Relaxed structures from a DFT study of these cases:
- Sn on In's site near the interface of amorphous HfO2 on amorphous In2O3
- Sn on In's site with added H near the interface of amorphous HfO2 on amorphous In2O3

They can include metastable forms and reference structures, such as a clean host or a free molecule. Learned potentials proposed many of the starting structures, and made any amorphous part.

A periodic cell (HHf40In51O158Sn), relaxed in r2SCAN:
251
Lattice="11 0 0 0 11 0 0 0 26.2338" pbc="T T T"
O 10.886 9.502 0.012
Hf 7.718 8.154 0.212
O 5.845 9.485 0.246
Hf 5.543 5.511 0.315
O 9.526 7.166 0.271
O 10.987 4.588 0.398
O 3.866 6.489 0.542
In 9.844 0.247 0.632
O 1.072 0.849 0.564
In 1.791 5.72 0.601
O 7.738 0.876 0.742
O 2.718 3.699 0.993
O 2.797 9.691 1.117
In 5.734 0.362 1.383
In 0.761 2.927 1.407
In 4.335 8.322 1.439
O 3.783 1.289 1.589
O 6.482 7.225 1.652
O 8.659 9.349 1.671
O 9.904 2.005 1.883
In 10.706 8.348 1.905
In 7.929 2.882 2.036
O 5.571 4.634 2.092
O 1.49 7.275 2.096
In 2.123 0.169 2.449
O 6.099 2.038 2.633
In 4.186 3.089 2.691
O 0.999 4.779 2.89
O 8.247 4.741 3.031
O 0.185 10.216 3.06
O 5.617 10.168 3.2
O 1.367 1.976 3.282
In 7.48 9.182 3.34
In 6.49 5.957 3.446
O 4.245 7.514 3.412
In 10.142 5.371 3.62
In 2.349 6.461 3.796
O 10.008 7.492 3.759
In 10.287 1.445 3.908
O 8.247 2.002 4.083
O 3.487 4.531 4.167
O 7.145 7.586 4.525
O 2.659 10.577 4.5
In 6.326 0.958 4.563
O 4.337 2.013 4.638
In 1.563 3.623 4.656
O 10.418 3.443 4.763
In 4.215 9.061 4.86
O 7.88 10.44 4.94
In 0.772 9.602 5.028
O 2.223 8.064 5.29
O 6.395 5.02 5.401
In 8.289 3.597 5.494
O 1.259 5.604 5.564
O 10.716 0.494 5.691
O 9.206 5.514 5.667
In 8.934 7.545 5.687
In 4.774 3.734 5.805
In 3.201 0.883 6.14
O 5.078 10.685 6.127
O 6.684 2.404 6.202
O 1.829 2.567 6.429
O 10.341 8.926 6.47
O 4.608 7.934 6.661
In 8.987 10.604 6.659
In 10.74 4.954 7.006
In 2.607 6.745 6.999
In 6.003 6.353 7.114
O 4.164 5.223 7.233
O 7.527 7.911 7.226
O 4.211 2.38 7.449
O 9.616 3.131 7.435
In 0.33 1.617 7.539
O 1.891 10.908 7.624
In 6.024 1.447 7.901
In 5.722 9.384 7.863
O 1.549 5.024 8.137
O 7.401 10.81 8.061
O 10.062 6.485 8.276
O 10.119 0.146 8.394
In 2.957 3.618 8.556
O 7.253 5.22 8.591
O 1.682 7.717 8.574
In 0.383 9.316 8.566
O 4.734 0.049 8.967
In 8.265 7.206 9.101
O 5.865 7.752 9.199
O 1.496 2.174 9.361
In 8.671 3.521 9.355
In 2.679 0.345 9.629
O 6.65 2.453 9.617
In 0.679 6.088 9.697
O 9.582 8.891 9.663
O 10.403 4.405 10.018
In 8.638 10.836 9.995
O 4.045 4.205 10.184
In 6.019 4.56 10.174
O 1.322 10.009 10.445
O 9.315 1.847 10.648
O 6.747 10.027 10.837
In 5.568 0.792 10.882
H 4.25 9.559 10.96
In 0.333 2.886 11.087
Sn 5.371 8.151 11.125
O 7.94 7.378 11.158
O 3.603 1.235 11.315
O 3.42 7.276 11.251
O 7.76 4.331 11.358
O 0.454 7.154 11.441
O 1.633 4.679 11.54
O 5.679 6.101 11.639
In 9.713 8.302 11.787
In 1.996 8.626 11.845
In 3.619 5.345 11.988
O 9.077 10.31 12.049
O 6.735 1.189 12.506
In 8.258 2.631 12.453
O 0.951 1.589 12.743
In 7.595 6.017 12.706
O 10.219 3.681 12.893
In 0.184 5.519 12.918
In 3.028 2.254 13.058
O 4.494 3.697 13.104
O 5.865 8.573 13.108
In 7.216 10.234 13.176
In 10.499 0.002 13.342
O 0.247 9.061 13.289
O 9.49 6.832 13.399
O 3.152 9.03 13.552
O 9.27 1.573 14.024
O 7.195 3.454 14.213
O 1.636 3.902 14.218
O 3.975 6.064 14.161
O 3.66 0.993 14.588
Hf 0.128 2.659 14.602
O 6.689 6.008 14.565
O 8.754 9.308 14.635
O 0.771 6.407 14.733
Hf 4.529 8.06 14.723
Hf 5.412 4.298 14.822
In 2.255 10.406 14.81
O 6.896 0.334 15.133
O 0.524 0.549 15.149
Hf 10.442 8.022 15.105
Hf 2.43 5.494 15.514
Hf 7.947 2.182 15.63
O 9.691 3.628 15.665
O 1.21 8.815 15.716
O 6.215 8.43 15.784
O 3.604 3.847 15.933
O 3.87 9.737 16.081
Hf 4.933 0.613 16.188
O 9.218 6.518 16.25
O 5.905 2.581 16.287
O 3.36 7.176 16.324
Hf 7.159 6.825 16.442
Hf 8.077 10.044 16.456
O 9.152 0.796 16.592
O 0.902 2.463 16.61
O 5.718 5.345 16.712
O 10.028 9.303 16.867
Hf 9.402 4.734 17.293
Hf 0.107 0.778 17.394
O 1.759 5.063 17.373
Hf 2.284 8.521 17.381
O 8.054 3.219 17.489
O 6.256 10.705 17.469
O 3.662 1.161 17.621
Hf 2.584 3.125 17.651
O 7.813 8.356 17.754
O 1.513 10.407 17.876
Hf 6.257 3.974 18.014
O 0.678 7.484 18.138
O 7.66 5.611 18.25
O 4.412 3.435 18.562
O 10.622 4.455 18.791
Hf 9.927 8.613 18.801
O 8.5 10.358 18.812
O 10.091 1.556 19.035
O 1.508 1.671 18.954
Hf 6.583 9.666 19.115
O 3.177 9.037 19.203
Hf 2.932 0.148 19.37
Hf 1.221 5.826 19.373
O 5.842 7.832 19.382
O 2.14 3.891 19.64
O 3.164 6.264 19.581
O 9.075 7.182 19.895
O 4.974 10.716 19.902
Hf 0.249 2.925 20.133
O 6.146 4.46 20.091
Hf 7.156 6.395 20.215
O 10.518 9.885 20.241
Hf 8.955 0.584 20.418
Hf 4.101 3.662 20.53
Hf 4.039 7.666 20.521
O 7.218 1.786 20.585
O 0.528 7.405 20.663
O 3.678 1.695 20.783
O 7.198 10.229 21.051
O 0.298 4.902 21.19
O 1.943 10.741 21.211
O 9.594 2.476 21.338
O 8.441 5.125 21.293
Hf 5.636 0.764 21.529
O 5.494 6.642 21.523
Hf 0.861 9.088 21.731
Hf 7.463 3.475 21.827
Hf 9.914 6.522 21.839
O 1.103 2.458 21.993
O 3.209 4.716 21.986
O 7.815 7.586 21.985
O 5.386 2.84 22.148
O 2.8 8.048 22.06
O 9.342 0.108 22.365
O 10.025 8.515 22.639
O 4.271 10.915 22.725
Hf 2.487 1.054 22.819
Hf 8.057 9.548 22.877
Hf 1.331 4.437 23.026
O 6.479 4.766 23.206
O 0.643 6.442 23.229
Hf 10.246 1.77 23.28
Hf 6.523 6.786 23.386
O 6.8 0.306 23.51
O 8.226 2.758 23.506
Hf 4.455 4.392 23.618
O 6.175 8.817 23.637
O 0.83 0.582 23.821
O 3.005 2.815 23.815
O 1.168 9.025 23.823
O 9.194 6.277 23.893
O 10.764 3.64 24.003
O 4.595 6.422 24.004
Hf 2.643 7.302 24.023
O 2.515 5.224 24.505
Hf 5.046 10.297 24.534
Hf 10.482 7.865 24.688
O 8.593 9.01 24.796
O 3.155 0.425 24.865
O 3.539 8.911 24.915
O 9.375 1.102 25.013
Hf 7.45 1.758 25.098
In 9.404 4.736 25.312
O 6.905 6.553 25.437
O 4.98 3.888 25.518
O 5.498 1.132 25.573
O 1.288 7.373 25.614
Hf 1.796 10.087 25.556
In 3.544 2.244 25.876
O 7.858 3.579 26.175

A periodic cell (HHf40In51O158Sn, charge +2), relaxed in r2SCAN:
251
Lattice="11 0 0 0 11 0 0 0 26.2338" pbc="T T T"
O 10.885 9.503 0.014
Hf 7.722 8.18 0.202
O 5.848 9.486 0.246
Hf 5.532 5.488 0.282
O 9.524 7.171 0.263
O 10.984 4.592 0.405
In 9.841 0.246 0.613
O 1.079 0.838 0.568
In 1.788 5.721 0.574
O 3.871 6.48 0.556
O 7.733 0.888 0.739
O 2.721 3.695 0.991
O 2.796 9.666 1.128
In 5.735 0.353 1.38
In 0.767 2.922 1.398
In 4.351 8.317 1.428
O 3.785 1.276 1.585
O 6.525 7.28 1.713
O 8.655 9.357 1.68
O 9.92 1.997 1.871
In 10.682 8.343 1.899
In 7.936 2.832 2.011
O 5.577 4.619 2.062
O 1.442 7.242 2.106
In 2.129 0.152 2.445
O 6.099 2.027 2.648
In 4.188 3.071 2.679
O 0.989 4.745 2.904
O 8.242 4.644 3.119
O 0.181 10.202 3.079
O 5.609 10.135 3.203
O 1.373 1.952 3.287
In 7.441 9.069 3.317
In 6.491 5.915 3.415
O 4.233 7.476 3.4
In 10.146 5.362 3.626
O 9.925 7.474 3.742
In 2.352 6.421 3.772
In 10.314 1.392 3.884
O 8.269 1.882 4.059
O 3.487 4.484 4.168
In 6.344 0.888 4.535
O 2.656 10.531 4.497
O 4.334 1.942 4.63
O 7.068 7.517 4.59
In 1.555 3.593 4.653
O 10.406 3.408 4.784
In 4.2 9.014 4.837
In 0.773 9.558 5.025
O 7.846 10.307 4.961
O 6.38 4.916 5.341
O 2.23 8.022 5.296
In 8.269 3.561 5.372
O 1.239 5.58 5.552
O 10.734 0.471 5.699
O 9.168 5.497 5.685
In 8.903 7.537 5.686
In 4.764 3.643 5.792
In 3.187 0.845 6.116
O 5.065 10.635 6.135
O 6.705 2.343 6.179
O 1.858 2.563 6.444
O 10.337 8.884 6.483
In 9.006 10.593 6.624
O 4.614 7.855 6.676
In 10.722 4.929 6.98
In 6.04 6.265 6.954
In 2.601 6.685 6.982
O 4.178 5.16 7.208
O 7.471 7.855 7.26
In 0.346 1.6 7.529
O 4.226 2.298 7.472
O 9.656 3.092 7.469
O 1.905 10.883 7.615
In 5.727 9.337 7.747
In 6.04 1.354 7.861
O 7.44 10.758 8.05
O 1.533 5 8.127
O 10.029 6.442 8.301
O 10.176 0.081 8.385
In 2.955 3.594 8.504
O 7.194 5.26 8.606
O 1.697 7.669 8.576
In 0.404 9.263 8.565
O 4.761 10.97 9.049
In 8.249 7.181 9.126
In 8.726 3.527 9.338
O 1.508 2.159 9.366
O 5.988 8.056 9.412
In 2.691 0.34 9.594
O 6.659 2.405 9.578
In 0.67 6.074 9.691
O 9.572 8.834 9.729
H 6.55 9.586 10.044
In 8.789 10.873 9.984
In 6.011 4.434 10.135
O 10.425 4.412 10.071
O 4.024 4.177 10.171
O 1.39 9.957 10.43
O 9.376 1.837 10.631
O 6.841 10.211 10.735
In 5.566 0.957 10.872
In 0.377 2.889 11.096
O 7.806 4.238 11.273
O 7.808 7.318 11.271
O 3.632 7.394 11.313
Sn 5.647 7.765 11.335
O 3.589 1.141 11.354
O 0.49 7.157 11.448
O 1.662 4.716 11.531
O 5.721 5.812 11.765
In 9.687 8.263 11.837
In 2.004 8.606 11.883
In 3.614 5.314 12.001
O 9.053 10.292 12.071
In 8.31 2.571 12.427
O 6.758 1.162 12.499
O 0.952 1.598 12.752
In 7.757 5.725 12.812
O 10.215 3.697 12.886
In 0.244 5.51 12.95
In 3.022 2.218 13.079
O 4.471 3.658 13.118
O 5.829 8.733 13.066
O 0.224 9.035 13.3
In 7.261 10.282 13.316
O 9.514 6.777 13.383
In 10.501 10.979 13.373
O 3.143 9.077 13.557
O 9.278 1.571 14.024
O 7.248 3.553 14.137
O 3.963 6.086 14.143
O 1.609 3.943 14.215
O 6.684 6.065 14.545
O 3.669 0.999 14.612
Hf 0.127 2.67 14.619
O 8.781 9.341 14.671
Hf 5.4 4.338 14.811
O 0.781 6.444 14.751
Hf 4.491 8.102 14.779
In 2.261 10.437 14.859
O 6.919 0.387 15.155
O 0.522 0.561 15.152
Hf 10.469 8.047 15.156
Hf 2.43 5.512 15.532
Hf 7.963 2.249 15.619
O 9.688 3.666 15.654
O 6.215 8.476 15.732
O 1.228 8.834 15.735
O 3.603 3.874 15.92
O 3.885 9.756 16.097
Hf 4.942 0.655 16.214
O 5.918 2.642 16.221
O 9.223 6.556 16.239
O 3.367 7.204 16.325
Hf 7.164 6.874 16.43
Hf 8.104 10.11 16.51
O 9.158 0.87 16.594
O 0.903 2.478 16.602
O 5.714 5.393 16.69
O 10.055 9.367 16.899
Hf 9.399 4.772 17.3
Hf 0.113 0.796 17.419
O 1.756 5.084 17.374
Hf 2.284 8.534 17.426
O 8.044 3.261 17.475
O 6.266 10.744 17.477
O 3.671 1.197 17.624
Hf 2.58 3.145 17.662
O 7.804 8.395 17.732
O 1.54 10.428 17.871
Hf 6.252 4.03 18.007
O 0.67 7.501 18.132
O 7.658 5.654 18.234
O 4.413 3.473 18.546
O 10.618 4.478 18.787
Hf 9.944 8.639 18.832
O 8.5 10.385 18.807
O 1.506 1.693 18.947
O 10.091 1.579 19.04
Hf 6.578 9.688 19.128
O 3.183 9.062 19.22
Hf 2.938 0.171 19.389
Hf 1.217 5.845 19.386
O 5.84 7.856 19.383
O 2.141 3.912 19.637
O 3.155 6.302 19.56
O 9.06 7.216 19.893
O 4.978 10.743 19.9
Hf 0.245 2.947 20.14
O 6.145 4.492 20.076
Hf 7.15 6.422 20.225
O 10.524 9.921 20.247
Hf 8.946 0.614 20.425
Hf 4.104 3.682 20.524
Hf 4.041 7.678 20.533
O 7.213 1.809 20.583
O 0.511 7.436 20.651
O 3.677 1.718 20.776
O 7.201 10.248 21.048
O 0.3 4.925 21.186
O 1.944 10.759 21.209
O 9.587 2.502 21.338
O 8.442 5.146 21.284
Hf 5.636 0.788 21.535
O 5.494 6.661 21.534
Hf 0.863 9.109 21.741
Hf 7.468 3.495 21.825
Hf 9.905 6.543 21.844
O 1.098 2.477 21.99
O 3.209 4.738 21.977
O 7.814 7.602 21.987
O 5.385 2.866 22.139
O 2.791 8.057 22.06
O 9.335 0.131 22.364
O 10.023 8.536 22.64
O 4.266 10.928 22.72
Hf 2.478 1.067 22.825
Hf 8.058 9.566 22.878
Hf 1.325 4.452 23.026
O 6.484 4.78 23.208
O 0.628 6.457 23.233
Hf 10.241 1.788 23.282
Hf 6.536 6.795 23.4
O 6.791 0.326 23.499
O 8.22 2.775 23.505
Hf 4.455 4.401 23.602
O 6.184 8.828 23.646
O 0.819 0.597 23.815
O 3.002 2.828 23.81
O 1.173 9.038 23.824
O 9.17 6.298 23.893
O 10.759 3.661 24.003
O 4.605 6.423 24.023
Hf 2.649 7.314 24.022
O 2.511 5.238 24.505
Hf 5.043 10.306 24.525
Hf 10.483 7.879 24.686
O 8.602 9.038 24.799
O 3.146 0.424 24.862
O 3.548 8.912 24.92
O 9.364 1.118 25.01
Hf 7.44 1.773 25.088
In 9.402 4.754 25.315
O 4.979 3.874 25.5
O 6.896 6.57 25.463
O 5.494 1.131 25.573
O 1.297 7.394 25.613
Hf 1.8 10.078 25.568
In 3.539 2.239 25.869
O 7.85 3.595 26.177

A periodic cell (HHf40In51O158Sn, charge +4), relaxed in r2SCAN:
251
Lattice="11 0 0 0 11 0 0 0 26.2338" pbc="T T T"
O 10.887 9.503 0.007
Hf 7.761 8.188 0.239
Hf 5.679 5.289 0.253
O 9.552 7.16 0.254
O 5.839 9.428 0.313
O 0.015 4.564 0.446
In 1.856 5.663 0.492
In 9.82 0.23 0.641
O 1.089 0.848 0.586
O 4.01 6.307 0.553
O 7.721 0.938 0.774
O 2.771 3.645 1.001
O 2.75 9.671 1.103
In 4.227 8.241 1.236
In 0.798 2.895 1.423
In 5.779 0.29 1.46
O 3.846 1.24 1.642
O 8.721 9.423 1.7
O 9.932 1.965 1.942
O 6.848 7.322 1.897
In 10.748 8.325 1.879
In 7.95 2.797 2.042
O 1.506 7.189 2.036
O 5.746 4.53 2.075
In 2.16 0.135 2.456
In 4.28 3.03 2.69
O 6.167 1.959 2.788
O 1.111 4.712 2.957
O 8.431 4.577 3.056
O 0.262 10.162 3.111
O 1.432 1.934 3.312
O 4.258 7.516 3.255
In 7.499 8.949 3.346
O 5.737 10.137 3.345
In 6.757 5.825 3.38
In 10.263 5.312 3.653
In 2.451 6.399 3.701
O 9.96 7.432 3.706
In 10.387 1.392 3.931
O 3.636 4.444 4.165
O 8.345 1.832 4.282
O 2.762 10.531 4.522
In 6.441 0.814 4.671
In 1.709 3.542 4.685
O 7.138 7.395 4.742
In 4.283 8.989 4.746
O 4.415 1.881 4.802
O 10.553 3.397 4.884
In 0.896 9.56 5.04
O 7.938 10.146 5.084
O 2.321 7.987 5.25
O 6.586 4.779 5.274
In 8.419 3.481 5.584
O 1.422 5.533 5.571
O 10.863 0.484 5.731
O 9.283 5.51 5.722
In 9.072 7.571 5.673
In 4.927 3.621 5.759
In 3.299 0.736 6.226
O 5.163 10.554 6.236
O 6.685 2.299 6.382
O 2.099 2.563 6.527
O 4.732 7.723 6.528
O 10.474 8.896 6.506
In 6.288 6.286 6.712
In 9.125 10.599 6.672
In 2.737 6.639 6.925
In 10.884 4.921 6.976
O 4.45 4.958 7.302
O 7.59 7.939 7.362
In 0.461 1.618 7.534
O 9.718 3.133 7.484
In 5.891 9.197 7.686
O 1.972 10.816 7.659
In 6.133 1.319 8.121
O 1.724 4.973 8.143
O 4.097 1.668 8.16
O 10.354 6.551 8.212
O 7.523 10.754 8.242
O 10.266 0.127 8.375
O 7.484 5.365 8.424
In 3.076 3.495 8.52
O 1.975 7.66 8.581
In 0.611 9.261 8.554
In 8.598 7.18 9.048
H 4.397 7.391 9.074
O 5.37 7.388 9.162
In 8.722 3.615 9.341
O 4.9 10.294 9.289
O 1.501 2.189 9.375
O 6.646 2.753 9.524
In 2.838 0.411 9.63
In 0.889 6.07 9.703
O 9.732 8.914 9.697
In 6.046 4.981 9.833
In 8.889 10.963 9.952
O 10.435 4.519 10.073
O 4.239 4.079 10.233
O 1.497 10.015 10.396
O 5.648 9.95 10.513
O 9.374 1.935 10.6
O 7.685 7.514 10.976
In 0.361 2.899 11.06
Sn 5.488 8.017 11.196
In 5.3 2.36 11.276
O 7.699 4.408 11.256
O 3.516 7.437 11.264
O 3.531 1.352 11.38
O 0.446 7.191 11.399
O 1.708 4.761 11.486
O 5.66 6.03 11.67
In 9.631 8.331 11.768
In 1.935 8.668 11.89
In 3.634 5.385 12.013
O 8.797 10.302 11.96
O 6.805 1.251 12.099
In 8.312 2.728 12.397
In 7.588 5.965 12.694
O 0.813 1.597 12.75
In 0.16 5.563 12.843
O 10.194 3.744 12.855
O 4.515 3.572 12.992
O 5.85 8.734 13.043
In 2.822 2.289 13.183
O 0.149 9.091 13.217
In 7.018 10.465 13.192
O 9.4 6.858 13.27
O 3.121 9.085 13.543
In 10.228 10.916 13.493
O 9.178 1.623 13.985
O 7.12 3.457 14.122
O 3.937 6.036 14.099
O 1.583 3.901 14.159
O 6.636 6.036 14.521
O 3.597 1.011 14.602
Hf 0.043 2.665 14.589
O 8.793 9.456 14.575
O 0.705 6.419 14.671
Hf 5.372 4.329 14.824
Hf 4.467 8.118 14.757
In 2.185 10.444 14.819
O 6.818 0.408 15.066
O 0.437 0.563 15.141
Hf 10.402 8.044 15.125
Hf 2.367 5.508 15.49
Hf 7.894 2.252 15.629
O 9.602 3.665 15.623
O 6.211 8.483 15.685
O 1.165 8.819 15.674
O 3.552 3.866 15.854
O 3.836 9.752 16.062
Hf 4.872 0.658 16.209
O 9.162 6.551 16.182
O 5.866 2.634 16.254
O 3.312 7.204 16.255
Hf 7.12 6.864 16.427
Hf 8.038 10.08 16.446
O 9.092 0.839 16.55
O 0.843 2.499 16.568
O 5.68 5.371 16.669
O 9.965 9.291 16.842
Hf 9.351 4.771 17.285
O 1.719 5.088 17.332
Hf 0.056 0.823 17.403
Hf 2.23 8.543 17.385
O 6.234 10.751 17.431
O 8.008 3.256 17.484
O 3.607 1.2 17.612
Hf 2.524 3.147 17.648
O 7.738 8.394 17.702
O 1.463 10.427 17.829
Hf 6.217 4.026 18.018
O 0.633 7.501 18.101
O 7.622 5.658 18.217
O 4.359 3.49 18.517
O 10.581 4.487 18.763
Hf 9.901 8.642 18.819
O 8.472 10.377 18.785
O 1.452 1.699 18.919
O 10.032 1.594 19.024
Hf 6.546 9.698 19.105
O 3.134 9.067 19.172
Hf 2.885 0.17 19.375
Hf 1.178 5.851 19.369
O 5.807 7.867 19.362
O 3.118 6.301 19.539
O 2.093 3.914 19.614
O 9.007 7.242 19.888
O 4.937 10.745 19.874
Hf 0.194 2.955 20.136
O 6.097 4.5 20.068
Hf 7.11 6.431 20.233
O 10.491 9.928 20.231
Hf 8.911 0.609 20.422
Hf 4.059 3.686 20.501
Hf 4.009 7.688 20.496
O 7.179 1.812 20.581
O 0.466 7.433 20.624
O 3.644 1.716 20.754
O 7.167 10.248 21.04
O 0.259 4.92 21.174
O 1.909 10.765 21.194
O 9.55 2.497 21.343
O 8.407 5.144 21.269
Hf 5.594 0.791 21.511
O 5.462 6.687 21.52
Hf 0.829 9.107 21.716
Hf 7.436 3.497 21.831
Hf 9.87 6.54 21.843
O 1.06 2.474 21.983
O 3.166 4.732 21.961
O 7.786 7.588 22.007
O 2.761 8.076 22.021
O 5.345 2.878 22.122
O 9.307 0.131 22.368
O 10.002 8.532 22.63
O 4.248 10.927 22.721
Hf 2.447 1.069 22.817
Hf 8.039 9.564 22.886
Hf 1.29 4.442 23.015
O 6.455 4.791 23.218
O 0.626 6.461 23.204
Hf 10.206 1.79 23.295
Hf 6.482 6.808 23.412
O 6.769 0.336 23.523
O 8.182 2.773 23.513
Hf 4.416 4.392 23.575
O 6.17 8.837 23.662
O 0.796 0.606 23.833
O 2.971 2.819 23.805
O 1.167 9.045 23.802
O 9.181 6.29 23.909
O 10.731 3.665 24.014
O 4.552 6.424 23.959
Hf 2.626 7.316 23.976
O 2.489 5.226 24.503
Hf 5.031 10.312 24.525
Hf 10.481 7.874 24.674
O 3.138 0.415 24.848
O 8.609 9.045 24.803
O 9.334 1.146 25.047
O 3.543 8.88 24.957
Hf 7.403 1.779 25.095
O 4.999 3.773 25.442
In 9.42 4.771 25.364
O 6.85 6.614 25.506
Hf 1.768 10.091 25.543
O 5.49 1.068 25.634
O 1.306 7.377 25.591
In 3.537 2.189 25.88
O 7.772 3.676 26.2

A periodic cell (HHf40In51O158Sn, charge +4), relaxed in r2SCAN:
251
Lattice="11 0 0 0 11 0 0 0 26.2338" pbc="T T T"
O 10.908 9.513 0.036
Hf 5.418 5.46 0.138
O 9.536 7.192 0.298
Hf 7.759 8.218 0.278
O 5.847 9.495 0.292
O 10.97 4.582 0.506
O 1.121 0.866 0.559
O 3.819 6.495 0.589
In 9.818 0.231 0.65
In 1.748 5.74 0.746
O 7.734 0.916 0.791
O 2.763 3.712 0.977
O 2.807 9.743 1.128
In 5.768 0.367 1.442
In 0.814 2.876 1.35
In 4.316 8.346 1.391
O 3.848 1.327 1.63
O 8.722 9.433 1.748
O 9.956 1.975 1.907
O 6.668 7.513 1.929
In 7.986 2.844 2.007
O 5.655 4.687 1.951
In 10.721 8.428 1.955
O 1.489 7.372 2.144
In 2.184 0.2 2.474
In 4.288 3.149 2.643
O 6.157 2.078 2.732
O 8.44 4.736 2.803
O 1.176 4.867 2.944
O 0.251 10.281 3.144
O 1.44 2.022 3.274
In 6.752 5.876 3.281
O 5.683 10.23 3.331
O 4.219 7.594 3.371
In 7.443 9.046 3.387
In 10.242 5.322 3.572
O 10.017 7.447 3.731
In 2.395 6.557 3.824
In 10.386 1.453 3.913
O 8.348 2.014 4.186
O 3.679 4.472 4.194
O 2.752 10.636 4.528
In 6.453 0.939 4.619
In 1.748 3.617 4.658
O 7.211 7.408 4.692
O 4.459 1.913 4.841
O 10.596 3.471 4.83
In 4.256 9.088 4.828
O 7.913 10.337 5.017
In 0.889 9.708 5.1
O 6.617 4.8 5.187
O 2.29 8.134 5.375
O 1.522 5.604 5.614
O 10.775 0.567 5.74
In 8.446 3.506 5.658
O 9.302 5.51 5.664
In 9.17 7.567 5.668
In 4.972 3.669 5.777
In 3.303 0.804 6.252
O 5.125 10.533 6.316
O 6.736 2.3 6.374
O 2.068 2.627 6.523
O 4.736 7.687 6.491
O 10.463 8.976 6.506
In 6.404 6.385 6.56
In 9.044 10.593 6.699
In 10.92 4.965 6.936
In 2.77 6.768 7.035
O 7.681 8.05 7.241
O 4.573 4.938 7.41
In 0.422 1.66 7.53
O 9.74 3.204 7.496
O 1.928 10.878 7.638
In 5.834 9.139 7.769
In 6.112 1.302 8.099
O 4.079 1.703 8.141
O 1.737 5.05 8.16
O 10.305 6.566 8.155
O 7.532 5.384 8.309
O 7.489 10.744 8.29
O 10.222 0.173 8.364
In 3.023 3.507 8.501
O 1.874 7.734 8.634
In 0.567 9.35 8.566
In 8.539 7.231 8.994
O 5.68 7.421 9.076
O 4.851 10.352 9.309
O 1.474 2.223 9.374
O 6.579 2.87 9.359
In 8.644 3.697 9.366
In 5.793 5.173 9.415
In 2.853 0.461 9.635
In 0.804 6.112 9.684
O 9.716 8.951 9.695
In 8.887 0.004 9.969
O 4.172 4.154 10.19
O 10.365 4.588 10.158
O 1.478 10.108 10.408
O 9.396 1.974 10.576
O 5.5 9.972 10.573
O 7.804 7.446 10.97
Sn 5.465 7.972 10.995
In 0.351 2.925 11.063
In 5.381 2.58 11.176
O 3.632 1.455 11.319
O 7.596 4.266 11.275
O 3.511 7.457 11.291
O 0.445 7.207 11.399
O 1.685 4.754 11.519
O 5.653 6.024 11.526
In 9.623 8.324 11.772
In 1.924 8.698 11.83
O 6.844 1.302 11.871
In 3.63 5.405 11.981
O 8.833 10.325 11.981
In 8.367 2.702 12.414
In 7.597 5.917 12.532
O 0.831 1.556 12.76
In 0.138 5.569 12.823
O 6.123 8.819 12.784
O 10.217 3.714 12.904
O 4.514 3.6 12.971
In 2.865 2.23 13.129
In 7.022 10.672 13.079
O 0.185 9.054 13.223
O 9.393 6.828 13.277
O 3.117 9.128 13.5
In 10.271 10.863 13.507
H 6.236 8.356 13.691
O 9.192 1.546 14.005
O 7.063 3.151 14.129
O 3.82 6.02 14.11
O 1.617 3.803 14.175
O 6.741 5.713 14.405
O 3.652 0.952 14.584
Hf 0.058 2.617 14.599
O 8.877 9.374 14.642
O 0.704 6.333 14.699
Hf 5.406 4.158 14.795
Hf 4.093 7.99 14.849
In 2.177 10.442 14.822
O 6.857 0.288 15.059
O 6.008 8.113 15.13
O 0.449 0.528 15.187
Hf 10.402 7.954 15.156
Hf 2.332 5.348 15.505
Hf 7.921 2.156 15.679
O 9.587 3.576 15.661
O 1.176 8.799 15.706
O 3.563 3.754 15.879
O 9.119 6.448 16.145
Hf 4.879 0.618 16.24
O 3.762 9.674 16.172
O 5.868 2.542 16.289
Hf 7.074 6.747 16.25
O 3.205 7.066 16.387
Hf 8.126 10.016 16.471
O 9.159 0.764 16.604
O 0.866 2.476 16.59
O 5.664 5.29 16.6
O 9.88 8.982 16.947
Hf 9.324 4.731 17.306
O 1.725 4.986 17.372
O 7.229 8.398 17.388
O 6.303 10.835 17.438
Hf 0.086 0.832 17.453
O 7.994 3.201 17.523
Hf 2.235 8.53 17.453
O 3.547 1.092 17.609
Hf 2.548 3.074 17.678
Hf 6.215 3.997 18.015
O 1.294 10.301 18.014
O 0.711 7.394 18.126
O 7.584 5.641 18.177
O 4.387 3.386 18.536
O 10.572 4.451 18.782
O 8.518 10.161 18.791
O 10.021 1.551 19.039
O 1.457 1.651 18.957
Hf 10.141 8.605 18.983
Hf 6.53 9.653 19.061
O 3.153 9.016 19.242
Hf 2.89 0.117 19.446
Hf 1.222 5.777 19.378
O 5.804 7.852 19.489
O 2.114 3.853 19.635
O 3.153 6.242 19.602
O 8.963 7.282 19.803
O 4.955 10.736 19.854
O 6.102 4.484 20.063
Hf 0.19 2.923 20.154
Hf 7.107 6.409 20.244
Hf 8.916 0.529 20.43
O 10.514 9.97 20.39
Hf 4.082 3.634 20.513
O 7.197 1.77 20.573
O 0.418 7.48 20.606
Hf 4.021 7.619 20.6
O 3.63 1.667 20.791
O 7.179 10.204 21.017
O 0.289 4.921 21.17
O 1.946 10.699 21.249
O 9.559 2.461 21.341
O 8.44 5.125 21.25
Hf 5.627 0.741 21.52
O 5.473 6.618 21.623
Hf 7.473 3.455 21.811
Hf 0.858 9.083 21.834
O 3.19 4.697 21.947
Hf 9.862 6.536 21.872
O 1.062 2.451 21.997
O 7.818 7.557 21.996
O 5.373 2.84 22.106
O 2.746 7.976 22.119
O 9.265 0.128 22.394
O 10.001 8.521 22.688
O 4.259 10.88 22.715
Hf 2.484 1.054 22.828
Hf 8.022 9.547 22.898
Hf 1.3 4.435 23.022
O 6.508 4.738 23.213
O 0.538 6.422 23.24
Hf 10.223 1.758 23.294
O 6.76 0.279 23.49
O 8.204 2.711 23.484
Hf 4.45 4.369 23.548
Hf 6.618 6.737 23.478
O 6.182 8.77 23.676
O 0.817 0.544 23.808
O 2.995 2.806 23.799
O 9.066 6.282 23.924
O 1.175 8.984 23.894
O 10.746 3.639 24.032
Hf 2.656 7.278 24.112
O 4.683 6.337 24.19
O 2.531 5.215 24.436
Hf 5.056 10.285 24.534
Hf 10.465 7.866 24.733
O 3.166 0.422 24.845
O 8.592 9.049 24.832
O 9.361 1.096 25.038
O 3.55 8.889 24.982
Hf 7.44 1.766 25.102
O 4.995 3.781 25.43
In 9.42 4.747 25.363
O 5.513 1.085 25.6
O 6.888 6.593 25.599
O 1.259 7.28 25.634
Hf 1.799 10.121 25.576
In 3.559 2.216 25.867
O 7.879 3.55 26.145
